Relaxed structures from a DFT study of Sc on Ga's site next to interstitial H in GaN (P63mc)

They can include metastable forms, forms that only their symmetry keeps from distorting, and reference structures, such as a clean host or a free molecule. Many lattices were held, and may come from another functional. Learned potentials proposed many of the starting structures, and made any amorphous part.

A supercell with the defect (35 Ga, 1 H, 36 N and 1 Sc atoms, charge +1), relaxed in r2SCAN:
73
Lattice="-7.9599 2.7574 5.1846 7.9599 -2.7574 5.1846 4.7759 8.2721 5.1846" pbc="T T T"
N -0.019 1.844 1.952
Ga -1.621 0.942 2.597
Ga 1.574 1.074 2.666
N 6.368 -1.829 4.54
N -1.589 0.919 4.546
N 4.775 0.922 4.549
N -0.001 3.677 4.544
N 3.176 3.672 4.536
N 1.589 0.924 4.575
N -3.189 3.675 4.553
Ga 4.786 -0.908 5.196
Ga -3.174 1.834 5.176
Ga 3.195 1.845 5.197
Ga 6.373 1.834 5.185
Ga -0.013 1.85 5.198
Ga -1.595 4.591 5.189
Ga 1.59 4.592 5.186
Ga 4.773 4.556 5.17
Ga 3.143 7.369 5.169
H -5.262 2.469 6.71
N 6.632 7.497 7.03
N 4.765 -0.9 7.138
N -3.168 1.836 7.14
N 0.003 1.848 7.138
N 3.183 1.842 7.139
N 6.368 1.821 7.135
N 4.787 4.536 7.115
N -4.769 4.606 7.137
N -1.59 4.594 7.138
N 1.595 4.6 7.136
N 7.959 4.567 7.134
N -0.011 7.344 7.14
N 3.126 7.397 7.114
Sc 4.858 6.49 7.693
Ga -1.568 0.924 7.776
Ga 1.595 0.94 7.76
Ga 4.769 0.928 7.784
Ga 7.953 0.933 7.78
Ga 6.368 3.64 7.782
Ga -3.167 3.685 7.79
Ga 0.005 3.685 7.779
Ga 3.179 3.673 7.776
Ga 9.561 3.65 7.773
Ga -4.766 6.449 7.772
Ga -1.594 6.429 7.777
Ga 1.579 6.434 7.78
Ga 0.013 9.18 7.757
Ga 8.09 6.331 7.852
N 1.592 0.936 9.714
N 0.003 3.677 9.73
N 3.187 3.686 9.727
N 6.364 3.67 9.73
N 9.541 3.669 9.72
N -1.587 6.428 9.725
N 1.596 6.435 9.731
N -3.21 9.179 9.748
N 0.014 9.181 9.711
N 4.79 6.444 9.754
N 7.965 6.424 9.762
Ga -1.6 10.104 10.184
Ga -0.001 1.843 10.363
Ga 3.187 1.856 10.358
Ga 1.592 4.596 10.364
Ga 4.779 4.595 10.371
Ga 7.953 4.57 10.385
Ga 0.001 7.345 10.361
Ga 3.183 7.353 10.374
Ga 6.374 7.355 10.403
N 1.593 4.583 12.316
N 4.78 4.595 12.324
N 3.176 7.356 12.328
N 6.37 7.357 12.349
Ga 4.764 6.429 12.945

A supercell with the defect (35 Ga, 1 H, 36 N and 1 Sc atoms, charge +1), relaxed in HSE06:
73
Lattice="-7.9599 2.7574 5.1846 7.9599 -2.7574 5.1846 4.7759 8.2721 5.1846" pbc="T T T"
N -0.018 1.844 1.954
Ga -1.622 0.943 2.597
Ga 1.574 1.076 2.667
N 6.368 -1.829 4.54
N -1.589 0.92 4.547
N 4.775 0.922 4.549
N -0.001 3.678 4.545
N 3.177 3.672 4.536
N 1.589 0.925 4.574
N -3.189 3.675 4.553
Ga 4.787 -0.907 5.195
Ga -3.174 1.835 5.175
Ga 3.195 1.846 5.196
Ga 6.373 1.834 5.184
Ga -0.013 1.851 5.198
Ga -1.595 4.591 5.188
Ga 1.59 4.592 5.185
Ga 4.774 4.556 5.168
Ga 3.144 7.369 5.167
H -5.266 2.467 6.718
N 6.628 7.495 7.034
N 4.765 -0.9 7.138
N -3.17 1.836 7.141
N 0.003 1.848 7.138
N 3.182 1.841 7.139
N 6.368 1.821 7.135
N 4.787 4.535 7.115
N -4.77 4.605 7.138
N -1.591 4.594 7.139
N 1.595 4.6 7.137
N 7.959 4.568 7.136
N -0.011 7.344 7.14
N 3.126 7.398 7.114
Sc 4.854 6.487 7.695
Ga -1.568 0.924 7.775
Ga 1.594 0.94 7.758
Ga 4.769 0.927 7.782
Ga 7.953 0.933 7.779
Ga 6.369 3.639 7.781
Ga -3.167 3.685 7.79
Ga 0.004 3.685 7.779
Ga 3.179 3.672 7.775
Ga 9.561 3.65 7.772
Ga -4.766 6.449 7.771
Ga -1.593 6.429 7.776
Ga 1.578 6.435 7.778
Ga 0.013 9.18 7.756
Ga 8.091 6.33 7.852
N 1.592 0.935 9.714
N 0.003 3.677 9.73
N 3.187 3.685 9.727
N 6.365 3.671 9.731
N 9.542 3.67 9.721
N -1.586 6.428 9.726
N 1.596 6.436 9.731
N -3.207 9.18 9.749
N 0.013 9.182 9.712
N 4.791 6.444 9.758
N 7.966 6.424 9.761
Ga -1.599 10.105 10.181
Ga -0.001 1.843 10.362
Ga 3.187 1.856 10.356
Ga 1.592 4.596 10.363
Ga 4.779 4.595 10.371
Ga 7.954 4.57 10.384
Ga 0 7.345 10.36
Ga 3.182 7.354 10.374
Ga 6.375 7.356 10.402
N 1.593 4.583 12.317
N 4.78 4.594 12.325
N 3.177 7.356 12.329
N 6.37 7.357 12.349
Ga 4.764 6.428 12.943

A supercell with the defect (35 Ga, 1 H, 36 N and 1 Sc atoms, charge +1), relaxed in PBEsol:
73
Lattice="-7.9599 2.7574 5.1846 7.9599 -2.7574 5.1846 4.7759 8.2721 5.1846" pbc="T T T"
N -0.022 1.845 1.952
Ga -1.621 0.942 2.598
Ga 1.57 1.074 2.668
N 6.368 -1.83 4.54
N -1.59 0.92 4.547
N 4.775 0.922 4.549
N -0.002 3.678 4.545
N 3.177 3.672 4.536
N 1.588 0.926 4.577
N -3.19 3.675 4.552
Ga 4.786 -0.909 5.196
Ga -3.176 1.834 5.176
Ga 3.195 1.846 5.198
Ga 6.372 1.834 5.185
Ga -0.015 1.85 5.199
Ga -1.596 4.591 5.189
Ga 1.59 4.591 5.186
Ga 4.773 4.557 5.171
Ga 3.144 7.368 5.17
H -5.239 2.482 6.713
N 6.638 7.499 7.028
N 4.765 -0.9 7.138
N -3.171 1.836 7.14
N 0.002 1.848 7.138
N 3.182 1.844 7.139
N 6.367 1.822 7.135
N 4.787 4.541 7.117
N -4.771 4.604 7.137
N -1.592 4.593 7.138
N 1.594 4.599 7.136
N 7.959 4.564 7.134
N -0.01 7.342 7.14
N 3.13 7.395 7.115
Sc 4.865 6.495 7.692
Ga -1.568 0.923 7.776
Ga 1.594 0.94 7.759
Ga 4.768 0.928 7.784
Ga 7.952 0.934 7.781
Ga 6.368 3.641 7.783
Ga 9.562 3.649 7.773
Ga -3.168 3.685 7.791
Ga 0.004 3.685 7.78
Ga 3.18 3.675 7.776
Ga -4.766 6.449 7.772
Ga -1.594 6.429 7.777
Ga 1.58 6.433 7.78
Ga 0.013 9.179 7.756
Ga 8.088 6.327 7.854
N 1.591 0.936 9.712
N 0.002 3.677 9.73
N 3.186 3.685 9.727
N 6.365 3.67 9.73
N 9.542 3.669 9.72
N -1.588 6.428 9.726
N 1.595 6.435 9.73
N -3.21 9.179 9.745
N 0.013 9.18 9.71
N 4.79 6.444 9.75
N 7.965 6.422 9.763
Ga -1.601 10.104 10.184
Ga -0.002 1.842 10.363
Ga 3.186 1.855 10.358
Ga 1.591 4.595 10.365
Ga 4.779 4.595 10.37
Ga 7.953 4.568 10.386
Ga 0 7.344 10.361
Ga 3.182 7.353 10.372
Ga 6.374 7.355 10.4
N 1.593 4.582 12.316
N 4.78 4.594 12.322
N 3.176 7.356 12.326
N 6.371 7.357 12.347
Ga 4.765 6.429 12.943

A supercell with the defect (35 Ga, 1 H, 36 N and 1 Sc atoms, charge +1), relaxed in RPBE:
73
Lattice="-7.9599 2.7574 5.1846 7.9599 -2.7574 5.1846 4.7759 8.2721 5.1846" pbc="T T T"
N -0.022 1.843 1.952
Ga -1.622 0.94 2.599
Ga 1.571 1.076 2.669
N 6.367 -1.831 4.54
N -1.59 0.919 4.547
N 4.774 0.921 4.549
N -0.002 3.677 4.544
N 3.176 3.672 4.536
N 1.588 0.923 4.578
N -3.19 3.674 4.553
Ga 4.786 -0.908 5.195
Ga -3.176 1.833 5.177
Ga 3.195 1.846 5.197
Ga 6.371 1.833 5.185
Ga -0.015 1.85 5.199
Ga -1.596 4.59 5.189
Ga 1.589 4.591 5.186
Ga 4.773 4.557 5.173
Ga 3.143 7.368 5.171
H -5.248 2.477 6.708
N 6.64 7.501 7.027
N 4.765 -0.9 7.138
N -3.169 1.835 7.141
N 0.002 1.849 7.139
N 3.184 1.845 7.139
N 6.366 1.822 7.135
N 4.788 4.547 7.119
N -4.77 4.606 7.138
N -1.591 4.593 7.138
N 1.595 4.599 7.136
N 7.957 4.564 7.133
N -0.009 7.342 7.141
N 3.135 7.392 7.118
Sc 4.87 6.498 7.69
Ga -1.567 0.923 7.776
Ga 1.595 0.942 7.759
Ga 4.768 0.928 7.785
Ga 7.952 0.933 7.78
Ga 6.367 3.642 7.783
Ga 9.561 3.649 7.771
Ga -3.169 3.684 7.79
Ga 0.004 3.686 7.78
Ga 3.181 3.678 7.777
Ga -4.765 6.45 7.772
Ga -1.594 6.429 7.777
Ga 1.583 6.433 7.78
Ga 0.014 9.179 7.756
Ga 8.09 6.326 7.855
N 1.591 0.937 9.713
N 0.002 3.677 9.73
N 3.187 3.686 9.727
N 6.364 3.67 9.73
N 9.541 3.669 9.719
N -1.588 6.428 9.726
N 1.596 6.434 9.731
N 4.791 6.444 9.744
N -3.213 9.177 9.748
N 0.013 9.179 9.711
N 7.963 6.423 9.765
Ga -1.603 10.103 10.18
Ga -0.002 1.842 10.363
Ga 3.186 1.856 10.359
Ga 1.591 4.595 10.364
Ga 4.779 4.597 10.368
Ga 7.953 4.568 10.386
Ga 0 7.344 10.36
Ga 3.184 7.352 10.371
Ga 6.372 7.354 10.402
N 1.593 4.581 12.316
N 4.781 4.595 12.321
N 3.176 7.356 12.326
N 6.37 7.357 12.35
Ga 4.763 6.429 12.945
